Relaxed structures from a DFT study of 4H-SiC (P63mc) with Al on 2.08% of the C sites (1.0×10²¹ cm⁻³); periodic array of neutral dopants, site beside 4 Si (hexagonal), at the undoped r2SCAN lattice

They can include metastable forms, forms that only their symmetry keeps from distorting, and reference structures, such as a clean host or a free molecule. Many lattices were held, and may come from another functional.

A doped cell (1 Al, 47 C and 48 Si atoms, net moment 1 μB), relaxed in r2SCAN on the undoped crystal's lattice:
96
Lattice="0 0 -10.0772 -9.2335 -5.3309 0 -9.2335 5.3309 0" pbc="T T T"
Si -4.618 -2.666 -10.071
Si -12.311 0 -10.075
Si -9.233 0.001 -10.071
Si -6.156 0 -10.075
Si -4.616 2.665 -10.071
C -4.622 -2.669 -8.185
C -10.819 -2.593 -8.191
C -7.648 -2.593 -8.191
C -15.303 0.004 -8.191
C -12.311 0 -8.195
C -9.233 0.007 -8.185
C -6.156 0 -8.195
C -3.164 0.004 -8.191
Al 0 0 -8.219
C -10.812 2.589 -8.191
C -7.655 2.589 -8.191
C -4.611 2.662 -8.185
Si -13.805 -0.897 -7.558
Si -4.662 -0.897 -7.558
Si -10.788 -0.845 -7.558
Si -7.679 -0.845 -7.558
Si -12.341 1.742 -7.558
Si -6.126 1.742 -7.558
Si -6.156 -3.554 -7.548
Si -9.233 -3.263 -7.454
Si -1.791 -1.034 -7.454
Si -9.233 1.777 -7.548
Si -3.078 1.777 -7.548
Si -7.442 4.297 -7.454
C -6.163 -3.558 -5.654
C -13.835 -0.894 -5.664
C -10.775 -0.873 -5.664
C -7.692 -0.873 -5.664
C -4.632 -0.894 -5.664
C -12.324 1.767 -5.664
C -9.233 1.785 -5.654
C -6.143 1.767 -5.664
C -3.071 1.773 -5.654
C -9.233 -3.498 -5.593
C -1.587 -0.916 -5.593
C -7.646 4.415 -5.593
Si 0 0 -5.07
Si -4.621 -2.668 -5.036
Si -10.783 -2.638 -5.018
Si -7.684 -2.638 -5.018
Si -15.36 -0.004 -5.018
Si -12.311 0 -5.03
Si -9.233 0.005 -5.036
Si -6.156 0 -5.03
Si -3.107 -0.004 -5.018
Si -10.79 2.643 -5.018
Si -7.677 2.643 -5.018
Si -4.612 2.663 -5.036
C 0 0 -3.167
C -4.616 -2.665 -3.148
C -10.783 -2.645 -3.15
C -7.684 -2.645 -3.15
C -15.366 -0.002 -3.15
C -12.311 0 -3.144
C -9.233 -0.001 -3.148
C -6.156 0 -3.144
C -3.101 -0.002 -3.15
C -10.785 2.646 -3.15
C -7.682 2.646 -3.15
C -4.617 2.666 -3.148
Si -7.664 -4.425 -2.569
Si -1.57 0.906 -2.569
Si -9.233 3.518 -2.569
Si -12.32 -1.772 -2.51
Si -9.233 -1.775 -2.517
Si -6.147 -1.772 -2.51
Si -3.079 -1.778 -2.517
Si -13.842 0.893 -2.51
Si -10.772 0.879 -2.51
Si -7.695 0.879 -2.51
Si -4.625 0.893 -2.51
Si -6.154 3.553 -2.517
C -7.644 -4.413 -0.701
C -1.589 0.918 -0.701
C -9.233 3.496 -0.701
C -12.318 -1.772 -0.621
C -9.233 -1.777 -0.622
C -6.149 -1.772 -0.621
C -3.078 -1.777 -0.622
C -13.843 0.892 -0.621
C -10.773 0.88 -0.621
C -7.694 0.88 -0.621
C -4.624 0.892 -0.621
C -6.156 3.554 -0.622
Si 0 0 -0.336
Si -10.776 -2.659 -0.006
Si -7.691 -2.659 -0.006
Si -15.381 0 -0.006
Si -3.086 0 -0.006
Si -10.776 2.659 -0.006
Si -7.691 2.659 -0.006

A doped cell (1 Al, 47 C and 48 Si atoms, net moment 1 μB), relaxed in r2SCAN on the undoped crystal's lattice:
96
Lattice="0 0 -10.0772 -9.2335 -5.3309 0 -9.2335 5.3309 0" pbc="T T T"
Si -10.772 -2.673 -10.074
Si -7.68 -2.658 -10.07
Si -4.61 -2.662 -10.074
Si -15.375 0.009 -10.07
Si -12.311 -0.017 -10.07
Si -9.234 -0.017 -10.07
Si -6.17 0.009 -10.07
Si -7.701 2.669 -10.074
Si -4.631 2.673 -10.07
C -9.18 -5.3 -8.279
C -3.131 0.031 -8.279
C -10.772 2.604 -8.279
C -10.772 -2.675 -8.182
C -7.684 -2.659 -8.187
C -4.609 -2.661 -8.182
C -15.378 0.006 -8.187
C -12.312 -0.012 -8.187
C -9.233 -0.012 -8.187
C -6.166 0.006 -8.187
C -7.702 2.67 -8.182
C -4.627 2.672 -8.187
Si -1.539 -0.888 -7.88
Si -9.221 -3.556 -7.569
Si -6.148 -3.55 -7.556
Si -16.924 -0.876 -7.569
Si -13.85 -0.888 -7.555
Si -10.772 -0.897 -7.556
Si -7.695 -0.888 -7.555
Si -4.621 -0.876 -7.569
Si -12.303 1.767 -7.569
Si -9.242 1.767 -7.569
Si -6.163 1.781 -7.556
Si -3.091 1.774 -7.569
C -12.353 -3.49 -5.668
C -9.192 -3.49 -5.668
C -6.146 -3.548 -5.662
C -16.852 -0.885 -5.668
C -13.85 -0.888 -5.666
C -10.772 -0.9 -5.662
C -7.695 -0.888 -5.666
C -4.693 -0.885 -5.668
Al -1.539 -0.888 -5.683
C -12.346 1.709 -5.668
C -9.198 1.709 -5.668
C -6.166 1.783 -5.662
Si -10.772 -2.671 -5.04
Si -4.612 -2.663 -5.04
Si -13.883 -2.635 -5.037
Si -7.662 -2.635 -5.037
Si -15.346 0.013 -5.037
Si -12.321 -0.044 -5.037
Si -9.224 -0.044 -5.037
Si -6.198 0.013 -5.037
Si -7.699 2.668 -5.04
Si -8.98 -5.184 -4.908
Si -3.332 0.147 -4.908
Si -10.772 2.372 -4.908
C -10.772 -2.669 -3.154
C -4.613 -2.664 -3.154
C -7.698 2.667 -3.154
C -9.185 -5.303 -3.061
C -7.681 -2.657 -3.149
C -15.375 0.007 -3.149
C -12.312 -0.016 -3.149
C -9.233 -0.016 -3.149
C -6.17 0.007 -3.149
C -3.126 0.028 -3.061
C -10.772 2.61 -3.061
C -4.63 2.674 -3.149
Si -10.772 -4.433 -2.511
Si -7.65 -4.417 -2.484
Si -15.395 -1.766 -2.514
Si -12.318 -1.788 -2.514
Si -9.227 -1.788 -2.514
Si -6.15 -1.766 -2.514
Si -3.086 -1.782 -2.511
Si -10.772 0.837 -2.484
Si -13.838 0.888 -2.514
Si -7.707 0.888 -2.514
Si -4.662 0.914 -2.484
Si -9.226 3.549 -2.511
C -10.772 -4.439 -0.632
C -7.651 -4.417 -0.623
C -15.397 -1.766 -0.62
C -12.317 -1.79 -0.62
C -9.228 -1.79 -0.62
C -6.147 -1.766 -0.62
C -3.081 -1.779 -0.632
C -10.772 0.838 -0.623
C -13.837 0.89 -0.62
C -7.708 0.89 -0.62
C -4.66 0.913 -0.623
C -9.231 3.552 -0.632
Si -9.2 -5.312 -0.051
Si -3.111 0.019 -0.051
Si -10.772 2.627 -0.051
